Relaxed surfaces of Cs2TiTa2Zr6C6Bi4 (R-3)

Miller indices refer to the conventional cell with roughly a = 5.8 Å, c = 48.1 Å. A slab's termination, or an adsorbate's site, needn't be the most stable one. Unless it was free, the lattice is the bulk crystal's, which may come from another functional.

A (0001) slab (4 Bi, 6 C, 2 Cs, 2 Ta, 1 Ti and 6 Zr atoms, net moment 1 μB), relaxed in r2SCAN:
21
Lattice="5.7573 0 0 -2.8786 4.986 0 0 0 30.0419" pbc="T T F"
Cs 0 0 8.185
Bi 2.879 1.662 10.121
Bi 0 3.324 10.121
Zr 0.954 1.654 12.591
Zr -1.923 3.332 12.591
Zr 0.969 4.985 12.591
C 1.933 0 13.765
C -0.966 1.674 13.765
C 1.912 3.312 13.765
Ti 0 0 15.021
Ta 2.879 1.662 15.021
Ta 0 3.324 15.021
C 3.825 0 16.276
C 0.966 1.674 16.276
C -1.912 3.312 16.276
Zr 1.91 0.001 17.451
Zr 4.802 1.654 17.451
Zr 1.924 3.332 17.451
Bi 2.879 1.662 19.921
Bi 0 3.324 19.92
Cs 0 0 21.857
